Relaxed structures: P-43m Cu3TaSe4(110) on Fd-3m MgAl2O4(110)

1 cell of Cu3TaSe4(110) on 1 of MgAl2O4(110), with [001] along [1-10]; the film is strained by +1.4% and +1.4% in the plane and −0.9% along its normal. The learned potential PET-MAD placed the film on the substrate, for up to three pairs of terminations. DFT then relaxed up to 6 Å on each side of the interface, with the rest of the substrate held and the rest of the film rigid, and the same atoms of each slab alone.

The strained slab of P-43m Cu3TaSe4(110) alone (15 Cu, 20 Se and 5 Ta atoms), relaxed in r2SCAN+rVV10:
40
Lattice="5.7005 0 0 0 8.0617 0 0 0 33.6" pbc="T T F"
Se 5.166 5.09 6.943
Cu 3.886 6.967 7.362
Se 2.283 2.967 8.864
Cu 0.851 4.943 8.946
Ta 3.701 4.911 8.916
Se 2.259 6.962 9.015
Se 5.104 0.878 10.874
Cu 3.661 2.884 10.86
Se 5.109 4.872 10.923
Cu 3.745 6.89 10.928
Cu 0.834 0.882 12.862
Ta 3.684 0.877 12.862
Se 2.267 2.867 12.861
Se 2.258 6.954 12.863
Cu 3.705 2.892 14.832
Se 5.107 4.908 14.809
Cu 3.707 6.923 14.828
Se 5.107 0.878 14.851
Se 2.258 2.923 16.8
Cu 0.834 4.913 16.798
Ta 3.684 4.908 16.798
Se 2.267 6.898 16.797
Se 5.107 0.877 18.745
Cu 3.707 2.893 18.765
Se 5.107 4.909 18.788
Cu 3.705 6.923 18.768
Cu 0.834 0.882 20.735
Ta 3.684 0.877 20.735
Se 2.267 2.867 20.733
Se 2.258 6.954 20.736
Se 5.105 0.879 22.723
Cu 3.643 2.864 22.731
Se 5.082 4.863 22.698
Cu 3.752 6.897 22.663
Cu 0.845 4.933 24.641
Se 2.256 6.951 24.573
Se 2.264 2.955 24.728
Ta 3.686 4.897 24.709
Cu 3.926 7.012 26.186
Se 5.183 5.138 26.656
